Relaxed structures from a DFT study of TiCp2Me2 adsorbed on α-cristobalite SiO2(101) with 4.9 single silanols per nm²

They can include metastable forms and reference structures, such as a clean host or a free molecule. Learned potentials proposed many of the starting structures, and made any amorphous part.

A slab (C12H32O64Si32Ti), relaxed in r2SCAN+rVV10 with the first 40 atoms held:
141
Lattice="12.8567 0 0 -2.0524 12.6918 0 0 0 29" pbc="T T F"
H 7.08 2.814 5
H 3.353 5.987 5
H -0.375 9.16 5
H 8.755 12.333 5
H 1.73 0.184 5.474
H 10.859 3.357 5.474
H 7.132 6.53 5.474
H 3.405 9.703 5.474
O 5.86 1.102 6.332
O 2.133 4.275 6.332
O 11.262 7.448 6.332
O 7.535 10.621 6.332
Si 6.589 2.542 6.355
Si 2.862 5.715 6.355
Si -0.866 8.888 6.355
Si 8.264 12.061 6.355
Si 2.254 0.294 6.843
O 9.267 0.518 6.773
Si 11.383 3.467 6.843
O 5.539 3.691 6.773
Si 7.656 6.64 6.843
O 1.812 6.864 6.773
Si 3.929 9.813 6.843
O 10.941 10.037 6.773
O 0 2.816 6.898
O 9.129 5.989 6.898
O 5.402 9.162 6.898
O 1.675 12.335 6.898
Si 5.232 0.017 7.345
O 2.383 1.84 7.29
Si 1.505 3.19 7.345
O 11.512 5.013 7.29
Si 10.634 6.363 7.345
O 7.785 8.186 7.29
Si 6.907 9.536 7.345
O 4.058 11.358 7.29
O 7.806 2.577 7.414
O 4.078 5.75 7.414
O 0.351 8.923 7.414
O 9.48 12.096 7.414
Si 9.102 1.719 7.84
Si 5.381 4.894 7.847
O 10.408 2.67 7.867
O 6.681 5.85 7.862
Si 1.65 8.065 7.858
O 2.954 9.018 7.864
Si 10.776 11.239 7.855
O -0.774 12.189 7.865
O 5.26 0.628 8.838
O 10.672 7.015 8.82
O 6.933 10.18 8.821
O 1.546 3.776 8.852
O 8.86 1.123 9.318
O 5.214 4.318 9.345
O 1.456 7.506 9.363
O 10.541 10.693 9.357
O 9.272 5.291 10.194
O 5.49 8.498 10.225
Si 4.615 0.382 10.294
O 0.131 2.096 10.307
Si 0.92 3.51 10.315
Si 10.024 6.726 10.263
Si 6.274 9.913 10.264
O 1.746 11.675 10.286
O 3.621 1.606 10.637
O -0.1 4.721 10.643
O 8.979 7.895 10.637
O 5.25 11.11 10.613
Si 9.398 1.304 10.825
Si 5.714 4.541 10.867
Si 1.942 7.688 10.901
Si 11.05 10.834 10.888
O 10.854 0.633 10.978
O -0.332 10.204 11.018
O 7.187 3.92 11.105
O 3.422 7.078 11.102
O 9.554 2.865 11.216
Si 8.744 4.26 11.329
O 5.826 6.103 11.251
O 2.034 9.244 11.328
O 5.778 0.37 11.42
Si 12.36 1.061 11.381
O 11.188 6.723 11.384
Si 4.963 7.464 11.365
O 7.444 9.916 11.376
Si 1.186 10.617 11.387
O -1.698 12.377 11.372
O 2.064 3.505 11.461
O 8.364 0.567 11.823
Si 3.442 2.723 11.802
O 4.67 3.772 11.82
Si -0.35 5.864 11.761
O 0.915 6.865 11.845
Si 8.744 9.04 11.761
O 10.032 10.013 11.841
Si 5.066 12.226 11.772
O 12.421 1.835 12.812
O 8.985 4.919 12.801
O 5.131 8.144 12.832
O 1.363 11.219 12.88
H 9.902 4.929 13.113
H 1.142 12.141 13.053
O 3.329 1.989 13.244
H 7.12 2.295 13.218
O -0.72 5.154 13.183
H 6.034 8.233 13.166
O 8.363 8.36 13.189
O 4.987 11.55 13.242
H 4.506 10.72 13.325
H -0.306 4.299 13.353
H 8.784 7.528 13.426
H 11.897 1.503 13.55
H 9.499 2.292 13.595
H 4.083 2.077 13.842
C 6.622 2.5 14.152
H 6.625 4.718 14.239
C 9.622 2.003 14.625
H 8.585 0.032 14.726
C 6.342 3.775 14.682
H 6.196 0.457 14.938
C 6.127 1.526 15.062
C 9.13 0.816 15.229
H 10.735 3.73 15.488
C 10.275 2.764 15.623
H 8.725 5.239 15.581
C 5.673 3.598 15.911
C 5.534 2.215 16.145
Ti 7.916 2.666 16.143
C 8.429 4.729 16.503
C 9.468 0.861 16.596
H 5.363 4.384 16.581
C 10.172 2.06 16.838
H 7.569 5.257 16.918
H 5.082 1.761 17.011
H 9.258 4.79 17.211
H 9.21 0.121 17.337
H 10.528 2.402 17.797
C 7.476 2.302 18.218
H 7.137 1.279 18.407
H 6.689 2.984 18.549
H 8.369 2.475 18.82

A slab (C12H32O64Si32Ti), relaxed in r2SCAN+rVV10 with the first 40 atoms held:
141
Lattice="12.8567 0 0 -2.0524 12.6918 0 0 0 29" pbc="T T F"
H 7.08 2.814 5
H 3.353 5.987 5
H -0.375 9.16 5
H 8.755 12.333 5
H 1.73 0.184 5.474
H 10.859 3.357 5.474
H 7.132 6.53 5.474
H 3.405 9.703 5.474
O 5.86 1.102 6.332
O 2.133 4.275 6.332
O 11.262 7.448 6.332
O 7.535 10.621 6.332
Si 6.589 2.542 6.355
Si 2.862 5.715 6.355
Si -0.866 8.888 6.355
Si 8.264 12.061 6.355
Si 2.254 0.294 6.843
O 9.267 0.518 6.773
Si 11.383 3.467 6.843
O 5.539 3.691 6.773
Si 7.656 6.64 6.843
O 1.812 6.864 6.773
Si 3.929 9.813 6.843
O 10.941 10.037 6.773
O 0 2.816 6.898
O 9.129 5.989 6.898
O 5.402 9.162 6.898
O 1.675 12.335 6.898
Si 5.232 0.017 7.345
O 2.383 1.84 7.29
Si 1.505 3.19 7.345
O 11.512 5.013 7.29
Si 10.634 6.363 7.345
O 7.785 8.186 7.29
Si 6.907 9.536 7.345
O 4.058 11.358 7.29
O 7.806 2.577 7.414
O 4.078 5.75 7.414
O 0.351 8.923 7.414
O 9.48 12.096 7.414
Si 1.646 8.066 7.85
Si 9.104 1.718 7.855
O 10.408 2.672 7.864
Si 5.378 4.894 7.854
O 6.681 5.846 7.865
O 2.955 9.014 7.866
Si 10.781 11.238 7.851
O -0.775 12.195 7.862
O 5.282 0.657 8.821
O 1.516 3.818 8.836
O 10.644 7.014 8.816
O 6.949 10.16 8.831
O 1.404 7.505 9.346
O 10.605 10.655 9.345
O 8.899 1.148 9.353
O 5.185 4.342 9.363
O 1.798 11.638 10.205
Si 4.615 0.374 10.254
O 0.079 2.166 10.281
Si 0.871 3.574 10.294
O 9.245 5.321 10.253
Si 9.997 6.758 10.266
O 5.521 8.486 10.257
Si 6.31 9.903 10.287
O 3.573 1.565 10.579
O 8.963 7.942 10.624
O 5.279 11.106 10.61
O -0.126 4.785 10.666
Si 9.39 1.336 10.887
Si 5.665 4.522 10.899
Si 1.937 7.682 10.862
Si 11.09 10.869 10.875
O 3.407 7.037 10.988
O 10.861 0.711 11.091
O 7.147 3.932 11.125
O -0.288 10.262 11.113
O -1.647 12.435 11.245
O 9.506 2.897 11.282
O 2.08 9.236 11.283
O 5.763 0.397 11.392
Si 12.397 1.099 11.385
O 2.056 3.566 11.405
Si 8.697 4.289 11.383
O 5.744 6.072 11.355
O 11.185 6.802 11.356
Si 4.921 7.465 11.358
O 7.462 9.921 11.417
Si 1.258 10.624 11.357
Si 3.368 2.677 11.735
O 8.346 0.547 11.842
O 4.64 3.676 11.832
Si -0.378 5.938 11.778
Si 8.796 9.07 11.786
O 10.047 10.093 11.825
Si 5.036 12.227 11.753
O 0.928 6.897 11.858
O 8.883 4.976 12.85
O 5.063 8.27 12.766
O 1.484 11.348 12.806
O 12.538 1.725 12.876
H 2.39 11.306 13.146
H 3.289 0.985 13.188
H 0.569 1.799 13.241
O 3.08 1.928 13.153
H 9.789 5.003 13.192
O -0.802 5.321 13.214
H 2.899 5.315 13.178
O 8.666 8.377 13.24
O 4.686 11.493 13.165
H 8.48 7.433 13.262
H 5.046 10.604 13.281
H 4.877 7.783 13.578
H -0.199 4.779 13.742
C 3.366 5.817 14.009
H 5.385 4.889 14.092
H 1.439 3.816 14.428
C 4.672 5.59 14.493
H 1.766 7.197 14.697
C 2.772 6.823 14.805
H 5 2.747 15.028
H 0.71 5.187 15.337
C 1.296 4.267 15.417
C 4.882 6.455 15.601
H 2.608 1.904 15.834
C 3.706 7.22 15.783
C 4.552 2.956 15.986
H 0.766 3.559 16.054
Ti 3.203 4.888 16.232
H 5.784 6.528 16.188
C 3.291 2.498 16.418
H 3.545 7.959 16.55
C 5.116 3.728 17.034
H 6.079 4.211 17.015
H 1.589 6.688 17.478
C 3.068 2.992 17.718
C 2.273 5.931 17.87
C 4.196 3.749 18.102
H 2.169 2.859 18.299
H 1.706 5.225 18.481
H 2.993 6.433 18.522
H 4.315 4.277 19.034

A slab (C12H32O64Si32Ti), relaxed in r2SCAN+rVV10 with the first 40 atoms held:
141
Lattice="12.8567 0 0 -2.0524 12.6918 0 0 0 29" pbc="T T F"
H 7.08 2.814 5
H 3.353 5.987 5
H -0.375 9.16 5
H 8.755 12.333 5
H 1.73 0.184 5.474
H 10.859 3.357 5.474
H 7.132 6.53 5.474
H 3.405 9.703 5.474
O 5.86 1.102 6.332
O 2.133 4.275 6.332
O 11.262 7.448 6.332
O 7.535 10.621 6.332
Si 6.589 2.542 6.355
Si 2.862 5.715 6.355
Si -0.866 8.888 6.355
Si 8.264 12.061 6.355
Si 2.254 0.294 6.843
O 9.267 0.518 6.773
Si 11.383 3.467 6.843
O 5.539 3.691 6.773
Si 7.656 6.64 6.843
O 1.812 6.864 6.773
Si 3.929 9.813 6.843
O 10.941 10.037 6.773
O 0 2.816 6.898
O 9.129 5.989 6.898
O 5.402 9.162 6.898
O 1.675 12.335 6.898
Si 5.232 0.017 7.345
O 2.383 1.84 7.29
Si 1.505 3.19 7.345
O 11.512 5.013 7.29
Si 10.634 6.363 7.345
O 7.785 8.186 7.29
Si 6.907 9.536 7.345
O 4.058 11.358 7.29
O 7.806 2.577 7.414
O 4.078 5.75 7.414
O 0.351 8.923 7.414
O 9.48 12.096 7.414
Si 9.106 1.721 7.851
O 10.41 2.674 7.864
Si 5.373 4.892 7.851
O 6.681 5.841 7.866
Si 1.652 8.067 7.854
O 2.954 9.022 7.863
Si 10.775 11.237 7.851
O -0.773 12.187 7.865
O 5.275 0.625 8.841
O 1.522 3.827 8.825
O 10.678 6.977 8.835
O 6.949 10.172 8.823
O 5.133 4.327 9.346
O 10.538 10.668 9.344
O 8.909 1.167 9.355
O 1.472 7.523 9.364
O 5.544 8.444 10.214
Si 4.632 0.362 10.293
O 0.138 2.114 10.251
Si 0.882 3.553 10.277
O 9.238 5.3 10.258
Si 10.036 6.709 10.287
Si 6.296 9.878 10.262
O 1.759 11.657 10.262
O 3.618 1.569 10.634
O -0.154 4.734 10.643
O 9.011 7.914 10.614
O 5.248 11.057 10.606
Si 9.399 1.345 10.887
Si 5.661 4.49 10.867
Si 1.952 7.701 10.902
Si 11.048 10.832 10.871
O 7.132 3.845 10.991
O -0.335 10.187 11.013
O 10.877 0.736 11.088
O 3.435 7.106 11.117
O 9.49 2.894 11.344
O 5.791 6.042 11.298
O -1.672 12.386 11.292
O 5.788 0.339 11.427
Si 12.421 1.088 11.375
O 2.067 3.578 11.376
Si 8.645 4.273 11.362
O 11.191 6.713 11.415
Si 4.987 7.441 11.367
O 2.039 9.255 11.355
O 7.455 9.902 11.388
Si 1.179 10.62 11.358
O 8.369 0.517 11.817
Si 3.369 2.706 11.757
O 4.646 3.696 11.848
Si -0.331 5.87 11.794
O 0.919 6.893 11.835
Si 8.767 9.031 11.76
O 10.033 10.036 11.847
Si 5.077 12.174 11.767
O -0.287 1.776 12.843
O 8.785 5.069 12.774
O 5.199 8.162 12.818
O 1.308 11.414 12.78
H 0.609 1.861 13.193
O 3.031 2 13.185
H 6.105 8.152 13.158
O 8.419 8.294 13.169
H 4.884 10.499 13.219
O 4.934 11.463 13.215
H 3.28 1.073 13.288
H 6.498 1.999 13.253
H 12.055 4.307 13.31
O -0.442 5.198 13.259
H 8.746 7.392 13.273
H 8.605 4.575 13.588
H 1.281 10.916 13.6
C 6.964 2.558 14.048
H 5.155 0.335 14.234
H 9.011 1.695 14.15
C 8.294 2.418 14.501
H 5.34 3.949 14.669
C 6.351 3.596 14.795
C 5.133 0.463 15.305
C 8.504 3.371 15.525
H 3.885 2.283 15.614
C 7.306 4.098 15.704
H 6.585 12.488 15.722
C 4.48 1.49 16.036
H 4.349 11.464 15.975
H 9.402 3.478 16.114
C 3.735 12.313 16.228
Ti 6.822 1.792 16.305
H 7.143 4.878 16.431
C 8.491 0.46 16.579
H 9.406 1.04 16.721
C 4.739 1.274 17.405
C 5.549 0.126 17.521
H 6.27 12.533 17.463
H 4.403 1.896 18.219
C 7.089 2.725 18.227
H 8.086 3.167 18.28
H 6.359 3.514 18.43
H 3.909 12.427 18.438
H 6.995 1.972 19.013

The free adsorbate (C12H16Ti), relaxed in r2SCAN+rVV10:
29
C12H16Ti
Ti 0.002 0.044 0.064
C 2.298 -0.433 0.689
C 2.311 0.034 -0.642
C 1.605 -0.892 -1.435
C 1.153 -1.936 -0.588
C 1.591 -1.651 0.722
H 2.71 0.08 1.543
H 2.756 0.955 -0.984
H 1.444 -0.824 -2.498
H 0.593 -2.805 -0.892
H 1.394 -2.244 1.599
C -2.282 0.856 -0.066
C -1.611 1.299 -1.222
C -1.233 0.165 -1.969
C -1.686 -0.985 -1.274
C -2.333 -0.553 -0.098
H -2.645 1.483 0.732
H -1.397 2.325 -1.475
H -0.71 0.173 -2.912
H -1.565 -2.007 -1.592
H -2.763 -1.188 0.66
C 0.572 2.093 0.434
H -0.277 2.634 0.859
H 0.89 2.624 -0.468
H 1.399 2.12 1.147
C -0.491 -0.303 2.136
H -1.285 0.38 2.443
H 0.391 -0.119 2.754
H -0.832 -1.324 2.335
